Relaxed structures: PbTi0.25Ge0.75O3/NaSbO3 on LSAT(001)

Each layer is strained to the substrate's lattice, and an alloy is one ordered cell. In a superlattice, the layers' middles were held while the interfaces relaxed.

A superlattice of the two layers (Ge10Na11O72Pb13Sb11Ti3), relaxed in r2SCAN:
120
Lattice="5.463 0 0 0 5.463 0 0 0.0001 46.1865" pbc="T T T"
Ge 2.704 2.72 0.085
Sb 5.462 5.452 0.063
O 3.922 1.246 0.2
O 4.209 3.923 0.199
O 0.431 0.099 1.948
Na 5.443 2.593 1.861
O 2.327 2.817 1.89
Na 2.749 5.295 1.859
O 3.843 1.106 3.498
O 4.352 3.848 3.495
Sb 2.735 2.724 3.812
Sb 5.452 5.458 3.857
O 1.12 1.592 4.167
O 1.604 4.321 4.16
Na 2.686 0.197 5.735
O 3.204 2.607 5.742
Na 0.039 2.922 5.739
O 4.976 5.334 5.759
O 1.126 1.596 7.317
O 1.606 4.328 7.317
Sb 0 0 7.661
Sb 2.731 2.732 7.661
O 3.857 1.135 8.006
O 4.337 3.867 8.006
O 0.48 0.123 9.577
Na 5.423 2.534 9.577
O 2.251 2.854 9.577
Na 2.771 5.265 9.577
O 3.857 1.135 11.148
O 4.337 3.867 11.148
Sb 0 0 11.492
Sb 2.732 2.731 11.492
O 1.126 1.596 11.836
O 1.606 4.328 11.836
Na 2.692 0.198 13.407
O 3.212 2.609 13.407
Na 0.04 2.929 13.407
O 4.983 5.34 13.407
O 1.124 1.599 14.966
O 1.607 4.333 14.995
Sb 5.457 0.005 15.311
Sb 2.733 2.729 15.315
O 3.851 1.13 15.653
O 4.337 3.867 15.665
O 0.446 0.157 17.221
Na 5.434 2.558 17.239
O 2.276 2.81 17.226
Na 2.751 5.267 17.221
O 4.325 3.87 18.838
O 3.834 1.117 18.87
Sb 5.462 0.001 19.128
Sb 2.717 2.724 19.149
O 1.619 4.357 19.315
O 1.085 1.639 19.463
O 3.037 2.77 21.095
O 5.28 5.381 21.083
Pb 2.72 0.013 21.283
Na 5.455 2.774 21.32
O 1.398 1.409 22.943
Ti 5.445 0.006 23.034
Ge 2.747 2.737 23.038
O 1.412 4.075 22.957
O 4.085 1.393 23.111
O 4.075 4.087 23.14
O 0.065 0.008 25.013
Pb 0.016 2.735 24.974
O 2.656 2.724 24.989
Pb 2.74 5.462 25.016
Ge 0.01 0.003 26.884
O 1.369 1.368 26.928
O 4.097 1.367 26.86
Ge 2.729 2.732 26.885
O 1.369 4.096 26.918
O 4.095 4.098 26.852
Pb 2.735 0.002 28.781
O 2.759 2.734 28.784
Pb 5.461 2.734 28.774
O 5.442 5.46 28.76
Ti 0 0 30.729
O 1.391 1.391 30.729
O 4.072 1.391 30.73
Ge 2.732 2.732 30.729
O 1.391 4.072 30.729
O 4.072 4.072 30.73
O 0 0 32.712
Pb 2.732 0 32.692
Pb 0 2.732 32.692
O 2.731 2.732 32.687
Ge 0 0 34.594
O 1.367 1.368 34.594
O 4.095 1.367 34.593
Ge 2.732 2.732 34.594
O 1.368 4.097 34.594
O 4.096 4.095 34.593
O 0 0 36.476
Pb 2.731 0 36.495
Pb 0 2.732 36.495
O 2.732 2.732 36.5
O 1.384 1.401 38.439
O 1.389 4.08 38.436
O 4.067 1.4 38.479
Ge 2.73 2.732 38.457
O 4.065 4.08 38.476
Ti 0.012 5.462 38.451
O 0.051 0.011 40.429
Pb 0.005 2.724 40.412
O 2.662 2.751 40.427
Pb 2.741 5.457 40.414
O 4.111 1.385 42.238
O 4.089 4.124 42.242
Ge 5.451 0.008 42.301
Ge 2.744 2.743 42.338
O 1.361 1.373 42.385
O 1.358 4.113 42.388
Pb 2.707 0.027 44.212
O 5.324 0.013 44.228
Pb 0.001 2.748 44.208
O 2.877 2.734 44.244
O 1.268 1.504 45.987
O 1.508 4.186 45.991
